Relaxed structures: P63/mmc Hf(10-11) on Pm-3m ScPt3(110)

5 cells of Hf(10-11) on 4 of ScPt3(110), with [1-543] along [1-12]; the film is strained by −0.1% and −1.9% in the plane and +0.8% along its normal. The learned potential PET-MAD placed the film on the substrate, for up to three pairs of terminations. DFT then relaxed up to 6 Å on each side of the interface, with the rest of the substrate held and the rest of the film rigid, and the same atoms of each slab alone.

The interface (Hf50Pt60Sc20), relaxed in r2SCAN+rVV10:
130
Lattice="7.9469 5.6193 0 -7.9469 5.6193 0 0 0 38.4" pbc="T T F"
Sc -3.975 2.812 7.055
Sc -0.001 2.812 7.055
Sc 3.972 2.812 7.055
Sc -0.001 8.431 7.055
Pt -3.971 5.617 7.152
Pt 0.002 5.617 7.152
Pt 3.975 5.617 7.152
Pt 0.002 11.236 7.152
Pt -1.987 1.426 8.273
Pt 1.986 1.426 8.273
Pt -1.987 4.194 8.272
Pt 1.986 4.194 8.272
Pt -1.987 7.045 8.273
Pt 1.986 7.045 8.273
Pt -1.987 9.813 8.272
Pt 1.986 9.813 8.272
Pt -3.973 2.813 9.737
Pt 0.001 2.813 9.737
Pt 3.974 2.813 9.737
Pt 0.001 8.432 9.737
Sc -0.003 0.001 9.792
Sc -3.977 5.62 9.792
Sc -0.003 5.62 9.792
Sc 3.97 5.62 9.792
Pt -1.987 1.41 11.173
Pt 1.986 1.41 11.173
Pt -1.987 4.209 11.174
Pt 1.987 4.209 11.174
Pt -1.987 7.03 11.173
Pt 1.986 7.03 11.173
Pt -1.987 9.829 11.174
Pt 1.987 9.829 11.174
Pt 0 0 12.56
Sc -3.973 2.81 12.56
Sc 0 2.81 12.56
Sc 3.973 2.81 12.56
Pt -3.973 5.619 12.56
Pt 0 5.619 12.56
Pt 3.973 5.619 12.56
Sc 0 8.429 12.56
Pt -1.987 1.405 13.965
Pt 1.987 1.405 13.965
Pt -5.96 4.214 13.965
Pt -1.987 4.215 13.965
Pt 1.987 4.215 13.965
Pt 5.96 4.214 13.965
Pt -1.987 7.024 13.965
Pt 1.987 7.024 13.965
Sc 0.009 5.618 15.345
Sc 3.974 5.613 15.345
Sc 7.939 5.617 15.345
Pt -3.973 2.812 15.353
Pt -0.006 2.804 15.365
Sc -3.973 5.622 15.401
Pt -3.974 8.415 15.365
Pt 0.007 8.423 15.366
Pt -5.964 4.226 16.781
Pt -1.982 4.227 16.781
Pt 1.997 4.188 16.758
Pt -5.975 7.011 16.793
Pt -1.972 7.012 16.791
Pt 2.005 7.022 16.798
Pt 5.945 7.021 16.798
Pt -1.996 9.805 16.756
Sc -0.023 2.785 18.145
Sc -3.97 2.852 18.059
Pt 0.063 5.608 18.169
Pt 3.975 5.601 18.157
Pt 7.886 5.604 18.17
Sc -3.976 8.351 18.166
Sc 0.025 8.401 18.152
Pt -3.974 5.623 18.299
Pt 2.045 4.205 19.529
Pt 5.903 4.201 19.522
Pt 1.857 1.407 19.611
Pt -1.886 4.207 19.574
Pt -1.866 7.02 19.604
Pt 1.89 9.829 19.573
Pt 2.142 7.043 19.74
Pt 5.821 7.037 19.744
Hf 3.983 5.431 21.029
Hf 0.339 5.587 20.951
Hf 7.618 5.561 20.958
Hf -3.953 2.906 21.366
Hf -0.703 2.884 21.681
Hf -5.385 5.536 21.691
Hf -2.521 5.532 21.707
Hf 0.77 8.507 21.709
Hf 2.401 2.914 21.808
Hf -2.339 8.532 21.808
Hf 2.453 6.774 23.577
Hf 5.552 6.777 23.557
Hf 0.822 1.203 23.844
Hf -0.77 6.82 23.849
Hf -3.946 6.841 23.95
Hf 0.809 4.233 24.101
Hf 4.004 4.266 24.136
Hf -0.753 9.855 24.105
Hf -5.5 4.123 24.216
Hf -2.385 4.118 24.221
Hf -0.766 2.472 26.206
Hf 2.413 2.472 26.206
Hf -2.355 8.091 26.206
Hf 0.823 8.091 26.206
Hf 4.002 8.091 26.206
Hf -7.123 5.498 26.612
Hf -3.945 5.498 26.612
Hf -0.766 5.498 26.612
Hf 2.413 5.498 26.612
Hf 5.592 5.498 26.612
Hf -2.356 3.73 28.637
Hf 0.823 3.73 28.637
Hf 4.001 3.73 28.637
Hf -0.767 9.349 28.637
Hf 2.412 9.349 28.637
Hf -0.757 1.137 29.114
Hf -5.525 6.757 29.114
Hf -2.347 6.757 29.114
Hf 0.832 6.757 29.114
Hf 4.011 6.757 29.114
Hf -3.94 4.902 31.015
Hf -0.761 4.902 31.015
Hf 2.418 4.902 31.015
Hf 5.596 4.902 31.015
Hf 0.828 10.521 31.015
Hf -2.349 2.365 31.387
Hf 0.83 2.365 31.387
Hf -3.938 7.984 31.387
Hf -0.76 7.984 31.387
Hf 2.419 7.984 31.387

The strained slab of P63/mmc Hf(10-11) alone (Hf50), relaxed in r2SCAN+rVV10:
50
Lattice="7.9469 5.6193 0 -7.9469 5.6193 0 0 0 23.04" pbc="T T F"
Hf -5.524 5.48 6.518
Hf -2.346 5.48 6.518
Hf 0.833 5.48 6.518
Hf 4.012 5.48 6.518
Hf 7.191 5.48 6.518
Hf -3.935 2.937 6.916
Hf -0.756 2.937 6.916
Hf 2.423 2.937 6.916
Hf -2.346 8.556 6.916
Hf 0.833 8.556 6.916
Hf 0.833 1.099 8.858
Hf -3.935 6.718 8.858
Hf -0.756 6.718 8.858
Hf 2.422 6.718 8.858
Hf 5.601 6.718 8.858
Hf -5.524 4.141 9.272
Hf -2.346 4.141 9.272
Hf 0.833 4.141 9.272
Hf 4.012 4.141 9.272
Hf -0.756 9.76 9.272
Hf -0.756 2.428 11.319
Hf 2.422 2.428 11.319
Hf -2.346 8.048 11.319
Hf 0.833 8.048 11.319
Hf 4.012 8.048 11.319
Hf -7.114 5.455 11.725
Hf -3.935 5.455 11.725
Hf -0.756 5.455 11.725
Hf 2.422 5.455 11.725
Hf 5.601 5.455 11.725
Hf -2.347 3.687 13.749
Hf 0.832 3.687 13.749
Hf 4.011 3.687 13.749
Hf -0.757 9.306 13.749
Hf 2.422 9.306 13.749
Hf -0.748 1.094 14.227
Hf -5.516 6.713 14.227
Hf -2.337 6.713 14.227
Hf 0.842 6.713 14.227
Hf 4.02 6.713 14.227
Hf -3.93 4.859 16.127
Hf -0.752 4.859 16.127
Hf 2.427 4.859 16.127
Hf 5.606 4.859 16.127
Hf 0.838 10.478 16.127
Hf -2.339 2.322 16.499
Hf 0.839 2.322 16.499
Hf -3.929 7.941 16.499
Hf -0.75 7.941 16.499
Hf 2.429 7.941 16.499
